Relaxed structures: Cmcm FeAl6(111) on Fm-3m Au(111)

3 cells of FeAl6(111) on 20 of Au(111), with [10-1] along [10-1]; the film is strained by +2.2% and −1.3% in the plane and −0.3% along its normal. The learned potential PET-MAD placed the film on the substrate, for up to three pairs of terminations. DFT then relaxed up to 6 Å on each side of the interface, with the rest of the substrate held and the rest of the film rigid, and the same atoms of each slab alone.

The interface (108 Al, 100 Au and 18 Fe atoms), relaxed in r2SCAN+rVV10:
226
Lattice="-11.6294 0 0 4.361 -12.5892 0 0 0 35.84" pbc="T T F"
Au -7.267 -10.913 6.604
Au -4.36 -10.913 6.604
Au -1.452 -10.913 6.604
Au 1.455 -10.913 6.604
Au -5.813 -8.396 6.604
Au -2.906 -8.396 6.604
Au 0.001 -8.396 6.604
Au 2.909 -8.396 6.604
Au -7.267 -5.878 6.604
Au -4.359 -5.878 6.604
Au -1.452 -5.878 6.604
Au 1.455 -5.878 6.604
Au -8.721 -3.36 6.604
Au -5.813 -3.36 6.604
Au -2.906 -3.36 6.604
Au 0.002 -3.36 6.604
Au -10.174 -0.842 6.604
Au -7.267 -0.842 6.604
Au -4.359 -0.842 6.604
Au -1.452 -0.842 6.604
Au -5.814 -10.075 9.032
Au -2.907 -10.075 9.032
Au 0 -10.075 9.032
Au 2.908 -10.075 9.032
Au -7.268 -7.558 9.032
Au -4.361 -7.558 9.032
Au -1.454 -7.558 9.032
Au 1.454 -7.558 9.032
Au -8.722 -5.04 9.032
Au -5.814 -5.04 9.032
Au -2.907 -5.04 9.032
Au 0 -5.04 9.032
Au -10.176 -2.522 9.032
Au -7.268 -2.522 9.032
Au -4.361 -2.522 9.032
Au -1.454 -2.522 9.032
Au -8.722 -0.004 9.032
Au -5.814 -0.004 9.032
Au -2.907 -0.004 9.032
Au 0 -0.004 9.032
Au -5.815 -11.75 11.403
Au -2.907 -11.75 11.403
Au 0 -11.75 11.403
Au 2.907 -11.75 11.403
Au -7.268 -9.232 11.403
Au -4.361 -9.232 11.403
Au -1.454 -9.232 11.403
Au 1.454 -9.232 11.403
Au -8.722 -6.714 11.403
Au -5.815 -6.714 11.403
Au -2.907 -6.714 11.403
Au 0 -6.714 11.403
Au -7.268 -4.196 11.403
Au -4.361 -4.196 11.403
Au -1.454 -4.196 11.403
Au 1.454 -4.196 11.403
Au -8.722 -1.679 11.403
Au -5.815 -1.679 11.403
Au -2.907 -1.679 11.403
Au 0 -1.679 11.403
Au -4.332 -10.954 13.716
Au -7.253 -10.949 13.678
Au -1.428 -10.887 13.719
Au -8.693 -8.406 13.73
Au -5.821 -8.315 13.724
Au -4.358 -5.862 13.745
Au -1.441 -5.913 13.736
Au -2.911 -3.367 13.738
Au -5.816 -3.333 13.739
Au -7.31 -0.869 13.744
Au 1.443 -10.936 13.792
Au -2.901 -8.341 13.793
Au -7.301 -5.857 13.828
Au 1.462 -5.89 13.788
Au -8.73 -3.395 13.85
Au 0.029 -3.391 13.755
Au -10.148 -0.858 13.773
Au -4.298 -0.858 13.798
Au -1.454 -0.825 13.826
Au -0.032 -8.413 13.861
Au -5.775 -9.99 15.922
Au -2.927 -10.037 16.016
Au -1.412 -2.634 16.043
Au -5.864 -0.027 15.965
Au 3.034 -10.167 16.052
Au 1.532 -7.673 16.059
Au -2.895 -5.095 16.115
Au -5.759 -4.964 16.09
Au -7.122 -12.546 16.153
Au -4.417 -7.54 16.224
Au -0.114 -5.267 16.163
Au -4.33 -2.553 16.248
Au -7.25 -2.471 16.155
Au -10.213 -2.416 16.199
Au 0.031 -10.161 16.277
Au -7.295 -7.454 16.317
Au -8.979 -4.991 16.463
Au -2.738 -0.069 16.602
Au -1.61 -7.745 17.068
Au -4.268 -12.255 17.178
Al -1.91 -11.182 18.055
Al 1.903 -9.275 18.081
Al -4.759 -0.913 18.127
Al 0.494 -6.764 18.192
Al -4.007 -5.977 18.239
Al -7.1 -5.221 18.17
Al -8.739 -2.913 18.155
Al -6.291 -10.447 18.27
Al -3.706 -8.974 18.317
Al -1.401 -4.583 18.294
Al -1.591 -1.78 18.347
Al -10.57 -0.729 18.394
Al -6.124 -7.682 18.602
Al 3.031 -11.692 18.681
Fe 0.489 -11.316 18.742
Fe -8.702 -7.14 18.695
Fe -6.228 -2.978 18.728
Al -3.758 -3.302 18.77
Al -7.32 -0.939 19.133
Al -0.546 -9.229 19.18
Al -9.565 -5.069 19.421
Al -1.889 -7.116 19.592
Al 0.496 -3.027 19.567
Al -4.182 -11.399 19.706
Al -7.834 -9.006 20.079
Al -5.385 -4.684 20.233
Al -2.983 -0.471 20.246
Fe -5.298 -9.393 20.287
Fe -2.92 -5.146 20.335
Fe -0.451 -0.967 20.357
Al -1.052 -11.676 20.628
Al 1.445 -10.349 20.593
Al -7.587 -6.353 20.593
Al -5.325 -1.933 20.603
Al 1.446 -7.524 20.668
Al -7.734 -3.34 20.696
Al -2.748 -9.392 20.835
Al -4.434 -7.134 20.835
Al -0.326 -5.277 20.788
Al -9.509 -1.106 20.84
Al -6.779 -11.373 20.916
Al -1.972 -2.94 20.918
Al -7.178 -0.441 22.146
Al -0.385 -8.829 22.164
Al -9.585 -4.658 22.184
Al -4.473 -10.686 22.332
Al -2.065 -6.512 22.302
Al 0.37 -2.329 22.305
Al -6.204 -8.461 22.467
Al -3.761 -4.266 22.512
Al -1.34 -0.069 22.512
Al 2.92 -9.778 22.576
Al -6.307 -5.564 22.61
Al -3.872 -1.39 22.607
Fe -1.932 -10.813 22.783
Fe 0.501 -6.627 22.804
Fe -8.705 -2.436 22.803
Al 0.645 -11.252 22.986
Al -8.561 -7.055 23
Al -6.134 -2.851 22.999
Al -2.907 -8.764 23.484
Al -0.484 -4.567 23.484
Al -9.691 -0.371 23.484
Al -6.762 -10.904 23.891
Al -4.339 -6.707 23.891
Al -1.916 -2.511 23.891
Al 1.355 -8.399 24.415
Al -7.852 -4.202 24.415
Al -5.429 -0.006 24.415
Fe -7.739 -8.843 24.554
Fe -5.317 -4.647 24.554
Fe -2.894 -0.45 24.554
Al -0.93 -9.894 24.754
Al 1.492 -5.697 24.754
Al -7.714 -1.501 24.754
Al -3.448 -11.221 24.878
Al -1.025 -7.025 24.878
Al -10.232 -2.828 24.878
Al -5.167 -8.968 25.075
Al -2.744 -4.772 25.075
Al -0.322 -0.575 25.075
Al 2.364 -10.842 25.208
Al -6.842 -6.646 25.208
Al -4.42 -2.45 25.208
Al -5.21 -12.51 26.462
Al -6.912 -10.176 26.547
Al -2.788 -8.314 26.462
Al -4.489 -5.98 26.547
Al -0.365 -4.117 26.462
Al -2.066 -1.783 26.547
Al 0.509 -12.183 26.671
Al -8.697 -7.987 26.671
Al -6.275 -3.791 26.671
Al 0.401 -9.251 26.797
Al -8.806 -5.055 26.797
Al -6.383 -0.859 26.797
Fe -4.301 -10.275 27.017
Fe -1.878 -6.079 27.017
Fe 0.545 -1.882 27.017
Al -1.842 -10.8 27.164
Al 0.581 -6.604 27.164
Al -8.626 -2.407 27.164
Al 3.898 -12.493 27.863
Al -5.309 -8.296 27.863
Al -2.886 -4.1 27.863
Al 2.389 -10.453 28.087
Al -6.818 -6.257 28.087
Al -4.395 -2.061 28.087
Fe -0.954 -12.549 28.662
Fe 1.468 -8.353 28.662
Fe -7.738 -4.156 28.662
Al -3.4 -12.014 28.887
Al -0.977 -7.818 28.887
Al -10.183 -3.622 28.887
Al -5.876 -10.751 29.006
Al -3.454 -6.555 29.006
Al -1.031 -2.358 29.006
Al -3.189 -9.338 29.09
Al -0.766 -5.141 29.09
Al -9.973 -0.945 29.09
Al -7.724 -8.624 29.196
Al -5.301 -4.427 29.196
Al -2.878 -0.231 29.196
Al -0.045 -10.355 29.272
Al -9.252 -6.159 29.272
Al -6.829 -1.962 29.272

The strained slab of Cmcm FeAl6(111) alone (108 Al and 18 Fe atoms), relaxed in r2SCAN+rVV10:
126
Lattice="-11.6294 0 0 4.361 -12.5892 0 0 0 25.6" pbc="T T F"
Al -1.947 -11.059 7.189
Al 1.96 -9.252 7.179
Al 0.476 -6.861 7.189
Al -7.248 -5.055 7.178
Al -8.731 -2.664 7.19
Al -4.823 -0.859 7.179
Al -3.984 -6.05 7.35
Al -6.412 -10.245 7.352
Al -3.729 -8.851 7.45
Al -1.307 -4.656 7.449
Al -1.566 -1.852 7.351
Al -10.515 -0.458 7.449
Al 2.988 -11.704 7.692
Al -6.217 -7.506 7.693
Al -3.796 -3.312 7.69
Fe 0.499 -11.28 7.819
Fe -8.708 -7.083 7.819
Fe -6.286 -2.888 7.819
Al -0.496 -9.194 8.329
Al -9.703 -4.997 8.33
Al -7.278 -0.801 8.332
Al -4.307 -11.292 8.58
Al -1.882 -7.096 8.584
Al 0.539 -2.899 8.581
Al -7.826 -8.854 9.262
Al -5.403 -4.66 9.26
Al -2.98 -0.461 9.263
Fe -5.322 -9.322 9.471
Fe -2.899 -5.126 9.472
Fe -0.477 -0.929 9.472
Al 1.498 -10.347 9.694
Al -7.709 -6.15 9.695
Al -5.284 -1.957 9.695
Al -1.002 -11.622 9.78
Al 1.42 -7.425 9.78
Al -7.785 -3.229 9.781
Al -2.757 -9.398 9.932
Al -0.335 -5.2 9.933
Al -9.541 -1.004 9.932
Al -6.849 -11.294 9.958
Al -4.425 -7.098 9.958
Al -2.004 -2.901 9.957
Al -0.407 -8.8 11.256
Al -9.614 -4.604 11.257
Al -7.191 -0.408 11.257
Al -4.488 -10.696 11.382
Al -2.065 -6.499 11.383
Al 0.358 -2.303 11.382
Al -6.191 -8.425 11.604
Al -3.769 -4.229 11.604
Al -1.345 -0.032 11.604
Al 2.913 -9.729 11.699
Al -6.293 -5.533 11.699
Al -3.871 -1.336 11.7
Fe -1.942 -10.79 11.928
Fe 0.481 -6.594 11.928
Fe -8.725 -2.397 11.928
Al 0.635 -11.207 12.1
Al -8.572 -7.011 12.1
Al -6.149 -2.814 12.101
Al -2.919 -8.723 12.594
Al -0.497 -4.526 12.594
Al -9.703 -0.33 12.594
Al -6.774 -10.863 13.001
Al -4.351 -6.666 13.001
Al -1.928 -2.47 13.001
Al -1.081 -12.554 13.525
Al 1.342 -8.357 13.525
Al -7.864 -4.161 13.525
Fe -7.752 -8.802 13.665
Fe -5.329 -4.606 13.665
Fe -2.906 -0.409 13.665
Al -0.943 -9.852 13.865
Al 1.48 -5.656 13.865
Al -7.727 -1.46 13.865
Al -3.46 -11.18 13.988
Al -1.038 -6.983 13.988
Al -10.244 -2.787 13.988
Al -5.18 -8.927 14.186
Al -2.757 -4.73 14.186
Al -0.334 -0.534 14.186
Al 2.352 -10.801 14.318
Al -6.855 -6.605 14.318
Al -4.432 -2.408 14.318
Al -5.223 -12.469 15.573
Al -2.8 -8.272 15.573
Al -0.377 -4.076 15.573
Al -6.924 -10.135 15.657
Al -4.501 -5.938 15.657
Al -2.079 -1.742 15.657
Al 0.497 -12.142 15.781
Al -8.71 -7.946 15.781
Al -6.287 -3.749 15.781
Al 0.388 -9.21 15.908
Al -8.818 -5.014 15.908
Al -6.396 -0.817 15.908
Fe -4.313 -10.234 16.128
Fe -1.89 -6.037 16.128
Fe 0.533 -1.841 16.128
Al -1.855 -10.759 16.274
Al 0.568 -6.562 16.274
Al -8.638 -2.366 16.274
Al 3.886 -12.451 16.973
Al -5.321 -8.255 16.973
Al -2.898 -4.059 16.973
Al 2.377 -10.412 17.198
Al -6.83 -6.216 17.198
Al -4.407 -2.019 17.198
Fe -0.967 -12.508 17.772
Fe 1.456 -8.311 17.772
Fe -7.751 -4.115 17.772
Al -3.412 -11.973 17.997
Al -0.989 -7.777 17.997
Al -10.196 -3.58 17.997
Al -5.889 -10.71 18.116
Al -3.466 -6.513 18.116
Al -1.043 -2.317 18.116
Al -3.202 -9.296 18.2
Al -0.779 -5.1 18.2
Al -9.985 -0.903 18.2
Al -7.736 -8.582 18.306
Al -5.313 -4.386 18.306
Al -2.89 -0.19 18.306
Al -0.058 -10.314 18.383
Al -9.264 -6.117 18.383
Al -6.841 -1.921 18.383
